Relaxed structures: Fd-3m YRh2(100) on P4/nmm WO3(001)

1 cell of YRh2(100) on 1 of WO3(001), with [01-1] along [100]; the film is strained by +0.2% and +0.2% in the plane and −0.2% along its normal. The learned potential PET-MAD placed the film on the substrate, for up to three pairs of terminations. DFT then relaxed up to 6 Å on each side of the interface, with the rest of the substrate held and the rest of the film rigid, and the same atoms of each slab alone.

The interface (36 O, 14 Rh, 12 W and 7 Y atoms), relaxed in r2SCAN+rVV10:
69
Lattice="5.3025 0 0 0 5.3025 0 0 0 50.4" pbc="T T F"
O 0 2.65 7.403
W 0.006 2.653 9.088
O 1.351 1.299 9.363
O 3.949 1.298 9.365
O 1.346 4.006 9.353
O 3.942 3.998 9.353
W 2.656 0.001 9.779
O 5.3 2.655 11.411
O 2.653 5.3 11.497
W 0 2.651 13.166
O 1.326 1.326 13.422
O 3.977 1.326 13.422
O 1.326 3.977 13.422
O 3.977 3.977 13.422
W 2.651 0 13.679
O 0 2.651 15.333
O 2.651 0 15.432
W 0 2.651 17.086
O 1.326 1.326 17.343
O 3.977 1.326 17.343
O 1.326 3.977 17.343
O 3.977 3.977 17.343
W 2.651 0 17.599
O 0 2.651 19.253
O 2.651 0 19.352
W 0 2.651 21.006
O 1.326 1.326 21.263
O 3.977 1.326 21.263
O 1.326 3.977 21.263
O 3.977 3.977 21.263
W 2.651 0 21.52
O 0 2.651 23.174
O 2.651 0 23.273
W 0 2.651 24.927
O 1.326 1.326 25.183
O 3.977 1.326 25.183
O 1.326 3.977 25.183
O 3.977 3.977 25.183
W 2.655 5.3 25.298
O 5.255 2.683 27.134
O 2.695 5.288 27.208
W 0.027 2.655 28.863
W 2.703 0.005 29.066
O 1.097 1.117 29.163
O 3.839 1.517 29.197
O 1.512 3.777 29.154
O 4.268 4.205 29.324
O 2.523 0.02 31
Y 0.224 5.268 31.007
Rh 4.325 2.612 32.071
Rh 1.729 2.634 32.237
Y 2.872 5.275 33.126
Rh 0.247 1.311 33.94
Rh 0.234 3.946 33.931
Y 2.899 2.625 34.929
Rh 1.556 5.275 35.816
Rh 4.204 5.279 35.817
Y 0.229 2.627 36.756
Rh 2.879 1.3 37.69
Rh 2.881 3.952 37.69
Y 0.232 5.278 38.66
Rh 1.592 2.627 39.578
Rh 4.184 2.624 39.569
Y 2.884 5.277 40.524
Rh 0.232 1.323 41.399
Rh 0.229 3.921 41.406
Y 2.886 2.626 42.513
Rh 1.6 5.275 43.117
Rh 4.177 5.276 43.122

The slab of P4/nmm WO3(001) alone (36 O and 12 W atoms), relaxed in r2SCAN+rVV10:
48
Lattice="5.3025 0 0 0 5.3025 0 0 0 38.4" pbc="T T F"
O 0 2.65 7.254
W 0.006 2.653 8.939
O 1.351 1.299 9.214
O 3.949 1.298 9.215
O 1.346 4.006 9.204
O 3.942 3.998 9.204
W 2.656 0.001 9.63
O 5.3 2.655 11.262
O 2.653 5.3 11.348
W 0 2.651 13.016
O 1.326 1.326 13.273
O 3.977 1.326 13.273
O 1.326 3.977 13.273
O 3.977 3.977 13.273
W 2.651 0 13.529
O 0 2.651 15.184
O 2.651 0 15.283
W 0 2.651 16.936
O 1.326 1.326 17.193
O 3.977 1.326 17.193
O 1.326 3.977 17.193
O 3.977 3.977 17.193
W 2.651 0 17.45
O 0 2.651 19.104
O 2.651 0 19.203
W 0 2.651 20.857
O 1.326 1.326 21.113
O 3.977 1.326 21.113
O 1.326 3.977 21.113
O 3.977 3.977 21.113
W 2.651 0 21.37
O 0 2.651 23.024
O 2.651 0 23.123
W 0 2.651 24.777
O 1.326 1.326 25.034
O 3.977 1.326 25.034
O 1.326 3.977 25.034
O 3.977 3.977 25.034
W 2.651 0 25.323
O 5.299 2.65 26.974
O 2.652 0 27.065
W 0.004 2.652 28.697
O 4.013 1.332 29.119
O 1.31 1.364 29.109
O 3.975 3.928 29.116
O 1.275 3.97 29.107
W 2.658 0.001 29.397
O 2.644 5.3 31.081

The strained slab of Fd-3m YRh2(100) alone (14 Rh and 7 Y atoms), relaxed in r2SCAN+rVV10:
21
Lattice="5.3025 0 0 0 5.3025 0 0 0 25.6" pbc="T T F"
Y 0.177 5.144 6.856
Rh 1.569 2.716 7.707
Rh 4.089 2.714 7.704
Y 2.829 0.047 8.751
Rh 0.177 1.343 9.462
Rh 0.174 3.994 9.531
Y 2.828 2.702 10.497
Rh 1.507 0.055 11.399
Rh 4.154 0.057 11.403
Y 0.177 2.706 12.333
Rh 2.828 1.379 13.267
Rh 2.829 4.032 13.267
Y 0.18 0.054 14.237
Rh 4.133 2.704 15.147
Rh 1.54 2.707 15.155
Y 2.832 0.054 16.101
Rh 0.18 1.402 16.976
Rh 0.178 4 16.983
Y 2.834 2.706 18.09
Rh 1.549 0.052 18.694
Rh 4.126 0.053 18.699

The interface (36 O, 14 Rh, 12 W and 7 Y atoms), relaxed in r2SCAN+rVV10:
69
Lattice="5.3025 0 0 0 5.3025 0 0 0 50.4" pbc="T T F"
O 0 2.65 7.141
W 0.006 2.653 8.826
O 1.351 1.299 9.1
O 3.949 1.298 9.102
O 1.346 4.006 9.091
O 3.942 3.998 9.091
W 2.656 0.001 9.517
O 5.3 2.655 11.149
O 2.653 5.3 11.234
W 0 2.651 12.903
O 1.326 1.326 13.16
O 3.977 1.326 13.16
O 1.326 3.977 13.16
O 3.977 3.977 13.16
W 2.651 0 13.416
O 0 2.651 15.07
O 2.651 0 15.169
W 0 2.651 16.823
O 1.326 1.326 17.08
O 3.977 1.326 17.08
O 1.326 3.977 17.08
O 3.977 3.977 17.08
W 2.651 0 17.336
O 0 2.651 18.991
O 2.651 0 19.09
W 0 2.651 20.744
O 1.326 1.326 21
O 3.977 1.326 21
O 1.326 3.977 21
O 3.977 3.977 21
W 2.651 0 21.257
O 0 2.651 22.911
O 2.651 0 23.01
W 0 2.651 24.664
O 1.326 1.326 24.921
O 3.977 1.326 24.921
O 1.326 3.977 24.921
O 3.977 3.977 24.921
W 2.642 5.29 25.089
O 0.138 2.824 26.817
O 2.602 5.239 26.952
O 3.738 1.739 28.436
W 0.099 2.783 28.559
W 2.759 0.144 28.847
O 1.081 1.202 28.929
O 4.344 4.409 28.925
O 1.55 3.86 29.099
Rh 3.667 1.939 30.469
Y 0.342 5.192 30.79
O 2.551 0.059 30.881
Rh 2.219 2.966 32.428
Rh 4.886 2.961 32.437
Y 3.212 0.31 33.052
Rh 0.835 1.7 34.232
Rh 0.797 4.396 34.203
Y 3.481 3.012 35.054
Rh 4.751 0.388 36.012
Rh 2.141 0.386 36.067
Y 0.823 3.029 36.974
Rh 3.474 1.702 37.907
Rh 3.476 4.355 37.907
Y 0.767 0.378 38.851
Rh 2.158 3.027 39.799
Rh 4.793 3.025 39.819
Y 3.371 0.374 40.649
Rh 0.79 1.672 41.606
Rh 0.79 4.371 41.613
Y 3.419 3.025 42.574
Rh 4.396 0.37 43.111

The strained slab of Fd-3m YRh2(100) alone (14 Rh and 7 Y atoms), relaxed in r2SCAN+rVV10:
21
Lattice="5.3025 0 0 0 5.3025 0 0 0 25.6" pbc="T T F"
Rh 3.483 1.442 6.67
Y 0.828 0.437 7.176
Rh 2.182 3.128 8.19
Rh 4.777 3.129 8.194
Y 3.478 0.409 9.089
Rh 0.83 1.841 9.995
Rh 0.831 4.516 9.976
Y 3.482 3.12 10.913
Rh 2.153 0.511 11.88
Rh 4.802 0.514 11.866
Y 0.834 3.162 12.796
Rh 3.485 1.835 13.729
Rh 3.486 4.487 13.729
Y 0.778 0.511 14.674
Rh 2.168 3.159 15.621
Rh 4.804 3.158 15.641
Y 3.382 0.507 16.471
Rh 0.801 1.805 17.428
Rh 0.801 4.504 17.435
Y 3.43 3.158 18.396
Rh 4.407 0.503 18.933

The interface (36 O, 14 Rh, 12 W and 7 Y atoms), relaxed in r2SCAN+rVV10:
69
Lattice="5.3025 0 0 0 5.3025 0 0 0 50.4" pbc="T T F"
O 0 2.65 6.897
W 0.006 2.653 8.582
O 1.346 4.006 8.847
O 3.942 3.998 8.847
O 1.351 1.299 8.857
O 3.949 1.298 8.859
W 2.656 0.001 9.273
O 5.3 2.655 10.905
O 2.653 5.3 10.991
W 0 2.651 12.659
O 1.326 1.326 12.916
O 3.977 1.326 12.916
O 1.326 3.977 12.916
O 3.977 3.977 12.916
W 2.651 0 13.172
O 0 2.651 14.827
O 2.651 0 14.926
W 0 2.651 16.58
O 1.326 1.326 16.836
O 3.977 1.326 16.836
O 1.326 3.977 16.836
O 3.977 3.977 16.836
W 2.651 0 17.093
O 0 2.651 18.747
O 2.651 0 18.846
W 0 2.651 20.5
O 1.326 1.326 20.757
O 3.977 1.326 20.757
O 1.326 3.977 20.757
O 3.977 3.977 20.757
W 2.651 0 21.013
O 0 2.651 22.667
O 2.651 0 22.766
W 0 2.651 24.42
O 1.326 1.326 24.677
O 3.977 1.326 24.677
O 1.326 3.977 24.677
O 3.977 3.977 24.677
W 2.651 5.295 24.838
O 0 2.754 26.593
O 2.651 5.226 26.71
W 0.002 2.629 28.311
O 1.318 1.324 28.585
O 4.012 1.3 28.581
W 2.653 5.261 28.618
O 1.304 3.93 28.814
O 3.979 3.906 28.817
O 2.656 0.198 30.543
Rh 1.302 1.384 31.688
Rh 4.012 1.384 31.688
Y 2.658 3.967 32.107
Rh 0.005 2.827 33.4
Rh 0.006 0.094 33.481
Y 2.657 1.412 34.206
Rh 1.361 4.102 35.267
Rh 3.953 4.103 35.267
Y 0.006 1.454 36.132
Rh 2.656 0.112 37.125
Rh 2.658 2.764 37.125
Y 0.006 4.089 38.058
Rh 1.321 1.439 39.003
Rh 3.996 1.439 39.002
Y 2.657 4.09 39.884
Rh 0.006 0.099 40.915
Rh 0.009 2.77 40.919
Y 2.658 1.438 41.624
Rh 1.405 4.09 42.696
Rh 3.913 4.084 42.697
Y 0.004 1.428 43.485

The strained slab of Fd-3m YRh2(100) alone (14 Rh and 7 Y atoms), relaxed in r2SCAN+rVV10:
21
Lattice="5.3025 0 0 0 5.3025 0 0 0 25.6" pbc="T T F"
Rh 1.348 1.381 6.912
Rh 3.971 1.381 6.911
Y 2.658 4.033 7.47
Rh 0.007 0.037 8.661
Rh 0.007 2.726 8.661
Y 2.659 1.381 9.445
Rh 1.377 4.033 10.444
Rh 3.94 4.033 10.444
Y 0.007 1.382 11.342
Rh 2.657 0.055 12.336
Rh 2.659 2.708 12.336
Y 0.007 4.033 13.27
Rh 1.322 1.383 14.214
Rh 3.997 1.383 14.213
Y 2.659 4.034 15.095
Rh 0.008 0.043 16.126
Rh 0.01 2.713 16.131
Y 2.659 1.382 16.836
Rh 1.406 4.034 17.907
Rh 3.914 4.028 17.909
Y 0.006 1.372 18.697
